Relaxed structures: P-3m1 Ni2In3(10-10) on P6/mmm LaZn5(10-10)

1 cell of Ni2In3(10-10) on 1 of LaZn5(10-10), with [1-210] along [0001]; the film is strained by +2.8% and −4.4% in the plane and +1.4% along its normal. The learned potential PET-MAD placed the film on the substrate, for up to three pairs of terminations. DFT then relaxed up to 6 Å on each side of the interface, with the rest of the substrate held and the rest of the film rigid, and the same atoms of each slab alone.

The interface (12 In, 3 La, 8 Ni and 15 Zn atoms), relaxed in r2SCAN+rVV10:
38
Lattice="4.1829 0 0 0 5.4098 0 0 0 40.96" pbc="T T F"
Zn 2.087 1.277 6.587
Zn 2.086 4.127 6.59
Zn 4.177 2.7 6.94
La 0 5.407 8.601
Zn 2.089 2.702 8.761
Zn 4.181 2.702 10.228
Zn 2.09 1.341 11.002
Zn 2.091 4.071 10.995
Zn 0 0 11.742
Zn 2.091 0 13.303
La 0 2.705 13.303
Zn 0 0 14.873
Zn 2.092 1.357 15.633
Zn 2.092 4.086 15.695
Zn 0 2.724 16.417
La 0 0.028 17.995
Zn 2.092 2.703 17.966
Zn 0 2.608 19.415
Ni 2.092 1.68 20.324
In 2.092 4.397 20.379
In 0.001 0.678 21.668
Ni 0.001 3.373 21.66
In 2.092 2.547 22.894
Ni 0.001 1.8 24.208
In 0.001 4.476 24.154
Ni 2.092 3.349 25.409
In 2.092 0.658 25.476
In 0 2.561 26.721
Ni 2.092 1.777 28.033
In 2.091 4.468 27.965
Ni 0.001 3.341 29.224
In 0 0.658 29.299
In 2.092 2.518 30.556
In 4.18 4.478 31.735
Ni 0.002 1.775 31.912
Ni 2.091 3.3 33.061
In 2.089 0.613 33.219
In 0.001 2.929 34.451

The strained slab of P-3m1 Ni2In3(10-10) alone (12 In and 8 Ni atoms), relaxed in r2SCAN+rVV10:
20
Lattice="4.1829 0 0 0 5.4098 0 0 0 28" pbc="T T F"
In 2.09 4.389 6.952
Ni 2.091 1.776 7.186
In 4.182 0.655 8.163
Ni 4.181 3.288 8.171
In 2.09 2.569 9.572
In 4.181 4.495 10.71
Ni 4.181 1.789 10.86
Ni 2.089 3.359 12.04
In 2.09 0.668 12.107
In 4.181 2.57 13.352
In 2.089 4.477 14.596
Ni 2.09 1.787 14.664
In 4.181 0.668 15.93
Ni 4.182 3.351 15.856
In 2.09 2.528 17.187
In 4.178 4.487 18.366
Ni 0 1.784 18.543
Ni 2.089 3.309 19.692
In 2.087 0.623 19.85
In 4.182 2.939 21.082

The interface (12 In, 3 La, 8 Ni and 15 Zn atoms), relaxed in r2SCAN+rVV10:
38
Lattice="4.1829 0 0 0 5.4098 0 0 0 40.96" pbc="T T F"
La 4.181 2.705 6.577
Zn 2.088 0.001 6.666
Zn 4.179 0.002 8.116
Zn 2.088 1.387 8.889
Zn 2.088 4.02 8.885
Zn 4.18 2.704 9.674
La 0.002 0 11.205
Zn 2.089 2.702 11.211
Zn 0 2.705 12.73
Zn 2.091 1.353 13.511
Zn 2.091 4.057 13.511
Zn 4.182 5.398 14.316
Zn 2.089 0.027 15.882
La 4.179 2.687 15.854
Zn 4.178 0.008 17.569
Zn 2.086 3.944 17.974
Zn 2.087 1.456 18.122
Zn 4.176 3.089 19.18
Ni 2.084 2.636 20.381
In 2.081 5.274 20.357
In 4.173 1.469 21.624
Ni 4.173 4.108 21.562
In 2.081 3.359 22.886
In 4.172 5.266 24.102
Ni 4.172 2.585 24.199
Ni 2.08 4.14 25.384
In 2.08 1.449 25.451
In 4.172 3.351 26.696
In 2.079 5.258 27.94
Ni 2.081 2.568 28.008
Ni 4.172 4.132 29.199
In 4.171 1.449 29.274
In 2.08 3.309 30.531
In 4.168 5.268 31.71
Ni 4.173 2.565 31.887
Ni 2.079 4.09 33.036
In 2.077 1.403 33.194
In 4.172 3.719 34.426

The interface (12 In, 3 La, 8 Ni and 15 Zn atoms), relaxed in r2SCAN+rVV10:
38
Lattice="4.1829 0 0 0 5.4098 0 0 0 43.2" pbc="T T F"
Zn 4.174 5.402 7.419
Zn 2.084 1.282 8.187
Zn 2.086 4.118 8.192
Zn 4.177 2.699 8.522
Zn 2.09 2.702 10.365
La 0.002 5.408 10.401
Zn 4.182 2.702 11.934
Zn 2.091 1.353 12.676
Zn 2.091 4.057 12.676
Zn 0 0 13.456
La 4.182 2.723 15.018
Zn 2.091 5.388 15.038
Zn 4.182 0.013 16.639
Zn 2.09 4.046 17.343
Zn 2.09 1.339 17.395
Zn 4.181 2.623 18.136
Zn 2.09 2.879 19.64
La 4.181 5.288 19.841
Ni 2.087 4.264 21.803
In 2.088 1.489 21.889
Ni 4.179 0.366 23.009
In 4.179 3.156 22.968
In 2.087 4.982 24.32
In 4.178 1.545 25.497
Ni 4.178 4.263 25.618
Ni 2.086 0.402 26.799
In 2.087 3.121 26.866
In 4.178 5.023 28.111
In 2.086 1.52 29.355
Ni 2.087 4.24 29.423
Ni 4.178 0.394 30.614
In 4.178 3.121 30.689
In 2.087 4.981 31.946
In 4.174 1.53 33.125
Ni 4.18 4.237 33.302
Ni 2.086 0.352 34.451
In 2.083 3.075 34.609
In 4.178 5.391 35.841
